Relaxed structures: P63/mmc BaAgSb(10-10) on Fd-3m Si(111)

2 cells of BaAgSb(10-10) on 7 of Si(111), with [1-21-3] along [2-31]; the film is strained by +4.9% and −4.4% in the plane and +0.0% along its normal. The learned potential PET-MAD placed the film on the substrate, for up to three pairs of terminations. DFT then relaxed up to 6 Å on each side of the interface, with the rest of the substrate held and the rest of the film rigid, and the same atoms of each slab alone.

The interface (24 Ag, 24 Ba, 7 H, 24 Sb and 112 Si atoms), relaxed in r2SCAN+rVV10:
191
Lattice="-1.9202 9.9774 0 -7.6806 -6.6516 0 0 0 64.8" pbc="T T F"
H -5.749 -3.32 6.752
H -7.669 0.006 6.752
H -3.829 0.006 6.752
H -9.589 3.332 6.752
H -5.749 3.332 6.752
H -1.909 3.332 6.752
H -3.829 6.657 6.752
Si -5.752 -3.322 8.245
Si -7.672 0.004 8.245
Si -3.832 0.004 8.245
Si -9.592 3.33 8.245
Si -5.752 3.33 8.245
Si -1.911 3.33 8.245
Si -3.832 6.655 8.245
Si -7.673 -2.215 9.002
Si -3.833 -2.215 9.002
Si -5.753 1.111 9.002
Si -1.913 1.111 9.002
Si -7.673 4.437 9.002
Si -3.833 4.437 9.002
Si -1.912 7.763 9.002
Si -7.671 -2.214 11.351
Si -3.831 -2.214 11.351
Si -5.751 1.112 11.351
Si -1.911 1.112 11.351
Si -7.671 4.438 11.351
Si -3.831 4.438 11.351
Si -1.911 7.764 11.351
Si -7.671 -4.431 12.13
Si -5.751 -1.106 12.13
Si -1.911 -1.106 12.13
Si -7.671 2.22 12.13
Si -3.831 2.22 12.13
Si -5.751 5.546 12.13
Si -1.91 5.546 12.13
Si -7.681 -4.434 14.477
Si -5.76 -1.109 14.477
Si -1.92 -1.109 14.477
Si -7.681 2.217 14.477
Si -3.84 2.217 14.477
Si -5.76 5.543 14.477
Si -1.92 5.543 14.477
Si -5.76 -3.326 15.261
Si -7.681 0 15.261
Si -3.84 0 15.261
Si 0 0 15.261
Si -5.76 3.326 15.261
Si -1.92 3.326 15.261
Si -3.84 6.652 15.261
Si -5.76 -3.326 17.613
Si -7.681 0 17.613
Si -3.84 0 17.613
Si 0 0 17.613
Si -5.76 3.326 17.613
Si -1.92 3.326 17.613
Si -3.84 6.652 17.613
Si -7.681 -2.217 18.396
Si -3.84 -2.217 18.396
Si -5.76 1.109 18.396
Si -1.92 1.109 18.396
Si -7.681 4.434 18.396
Si -3.84 4.434 18.396
Si -1.92 7.76 18.396
Si -7.681 -2.217 20.748
Si -3.84 -2.217 20.748
Si -5.76 1.109 20.748
Si -1.92 1.109 20.748
Si -7.681 4.434 20.748
Si -3.84 4.434 20.748
Si -1.92 7.76 20.748
Si -7.681 -4.434 21.532
Si -5.76 -1.109 21.532
Si -1.92 -1.109 21.532
Si -7.681 2.217 21.532
Si -3.84 2.217 21.532
Si -5.76 5.543 21.532
Si -1.92 5.543 21.532
Si -7.681 -4.434 23.884
Si -5.76 -1.109 23.884
Si -1.92 -1.109 23.884
Si -7.681 2.217 23.884
Si -3.84 2.217 23.884
Si -5.76 5.543 23.884
Si -1.92 5.543 23.884
Si -5.76 -3.326 24.668
Si -7.681 0 24.668
Si -3.84 0 24.668
Si 0 0 24.668
Si -5.76 3.326 24.668
Si -1.92 3.326 24.668
Si -3.84 6.652 24.668
Si -5.752 -3.357 27.027
Si -7.755 0 26.997
Si -3.853 -0.024 27.016
Si -9.594 3.329 27.042
Si -1.969 3.307 27.015
Si -5.785 3.369 27.04
Si -3.862 6.659 27.037
Si -7.697 -2.242 27.666
Si -5.808 1.102 27.655
Si -1.938 1.087 27.791
Si -3.869 -2.218 27.859
Si -7.699 4.438 27.932
Si -3.85 4.451 27.865
Si -1.964 7.772 27.854
Si -7.683 -2.274 29.982
Si -5.833 1.168 29.985
Si -1.919 0.998 30.143
Si -1.99 7.864 30.222
Si -3.704 -2.266 30.268
Si -3.891 4.503 30.259
Si -7.604 4.477 30.357
Si -5.726 -1.146 30.553
Si -3.879 2.182 30.791
Si -7.723 -4.439 30.91
Si -1.832 5.596 30.854
Si -7.713 2.219 31.029
Si -1.927 -1.08 31.282
Si -5.726 5.589 31.326
Ag -1.962 3.205 32.325
Ag -6.518 0.391 32.399
Sb -8.48 -1.189 33.386
Sb -4.266 1.775 33.402
Ba -4.445 -1.76 33.961
Ba -4.081 5.136 34.577
Ba -0.964 1.613 34.771
Ba -7.844 2.009 34.783
Sb -7.32 5.216 36.043
Sb -3.478 8.419 36.082
Ag -8.307 -1.5 36.161
Ag -4.413 1.768 36.194
Sb -6.343 0.123 37.369
Sb -2.512 3.463 37.413
Ag -5.449 6.857 37.407
Ag -9.241 3.485 37.484
Ba -6.841 -3.173 38.838
Ba -3.001 0.153 38.838
Ba -5.88 3.481 38.838
Ba -2.04 6.807 38.838
Ag -6.364 0.155 40.247
Sb -9.239 3.479 40.239
Ag -2.523 3.481 40.247
Sb -5.398 6.805 40.239
Sb -8.277 -1.51 41.631
Sb -4.437 1.816 41.631
Ag -7.322 5.144 41.624
Ag -3.481 8.47 41.624
Ba -4.921 -1.51 43.033
Ba -7.801 1.818 43.033
Ba -1.081 1.816 43.033
Ba -3.96 5.144 43.033
Ag -8.284 -1.508 44.442
Ag -4.444 1.818 44.442
Sb -7.318 5.142 44.434
Sb -3.478 8.467 44.434
Sb -6.357 0.153 45.826
Ag -9.242 3.481 45.819
Sb -2.517 3.479 45.826
Ag -5.401 6.807 45.819
Ba -6.841 -3.173 47.227
Ba -3.001 0.153 47.227
Ba -5.88 3.481 47.227
Ba -2.04 6.807 47.227
Ag -6.364 0.155 48.637
Sb -9.239 3.479 48.629
Ag -2.523 3.481 48.637
Sb -5.398 6.805 48.629
Sb -8.277 -1.51 50.02
Sb -4.437 1.816 50.02
Ag -7.322 5.144 50.014
Ag -3.481 8.47 50.014
Ba -4.921 -1.51 51.422
Ba -7.801 1.818 51.422
Ba -1.081 1.816 51.422
Ba -3.96 5.144 51.422
Ag -8.28 -1.506 52.801
Ag -4.439 1.82 52.801
Sb -7.319 5.14 52.838
Sb -3.479 8.466 52.838
Sb -6.356 0.155 54.243
Sb -2.515 3.48 54.243
Ag -9.248 3.483 54.25
Ag -5.408 6.809 54.25
Ba -6.851 -3.171 55.533
Ba -3.011 0.155 55.533
Ba -5.873 3.474 55.534
Ba -2.033 6.799 55.534
Sb -9.231 3.47 57.073
Sb -5.391 6.796 57.073
Ag -7.32 5.143 58.039
Ag -3.48 8.469 58.039

The strained slab of P63/mmc BaAgSb(10-10) alone (24 Ag, 24 Ba and 24 Sb atoms), relaxed in r2SCAN+rVV10:
72
Lattice="-1.9202 9.9774 0 -7.6806 -6.6516 0 0 0 40.32" pbc="T T F"
Ag -6.467 0.136 7.306
Ag -2.627 3.462 7.306
Sb -8.382 -1.532 8.239
Sb -4.544 1.795 8.239
Ba -5.018 -1.541 9.753
Ba -7.916 1.809 9.753
Ba -1.177 1.786 9.752
Ba -4.076 5.134 9.754
Ag -8.387 -1.525 11.045
Ag -4.546 1.8 11.045
Sb -7.426 5.122 11.042
Sb -3.586 8.448 11.041
Sb -6.465 0.135 12.461
Ag -9.348 3.461 12.47
Sb -2.625 3.46 12.461
Ag -5.507 6.787 12.47
Ba -6.947 -3.192 13.87
Ba -3.107 0.134 13.87
Ba -5.986 3.462 13.87
Ba -2.146 6.788 13.87
Ag -6.47 0.136 15.279
Sb -9.344 3.46 15.271
Ag -2.629 3.462 15.279
Sb -5.504 6.786 15.271
Sb -8.383 -1.529 16.663
Sb -4.543 1.797 16.663
Ag -7.427 5.125 16.656
Ag -3.587 8.451 16.656
Ba -5.027 -1.529 18.064
Ba -7.906 1.799 18.064
Ba -1.186 1.797 18.064
Ba -4.066 5.125 18.064
Ag -8.39 -1.527 19.474
Ag -4.55 1.799 19.474
Sb -7.424 5.123 19.466
Sb -3.584 8.448 19.466
Sb -6.463 0.134 20.858
Ag -9.348 3.462 20.851
Sb -2.623 3.46 20.858
Ag -5.507 6.788 20.851
Ba -6.947 -3.192 22.259
Ba -3.107 0.134 22.259
Ba -5.986 3.462 22.259
Ba -2.146 6.788 22.259
Ag -6.47 0.136 23.668
Sb -9.344 3.46 23.66
Ag -2.629 3.462 23.668
Sb -5.504 6.786 23.66
Ag -7.427 5.125 25.046
Ag -3.587 8.451 25.046
Sb -8.383 -1.529 25.052
Sb -4.543 1.797 25.052
Ba -5.027 -1.529 26.454
Ba -7.906 1.799 26.454
Ba -1.186 1.797 26.454
Ba -4.066 5.125 26.454
Ag -8.385 -1.525 27.832
Ag -4.545 1.801 27.832
Sb -7.425 5.121 27.869
Sb -3.585 8.447 27.869
Sb -6.461 0.136 29.274
Ag -9.354 3.464 29.282
Sb -2.621 3.461 29.274
Ag -5.514 6.79 29.282
Ba -6.957 -3.19 30.565
Ba -3.117 0.136 30.565
Ba -5.979 3.455 30.566
Ba -2.139 6.78 30.566
Sb -9.337 3.451 32.104
Sb -5.497 6.777 32.104
Ag -7.426 5.124 33.07
Ag -3.585 8.45 33.07
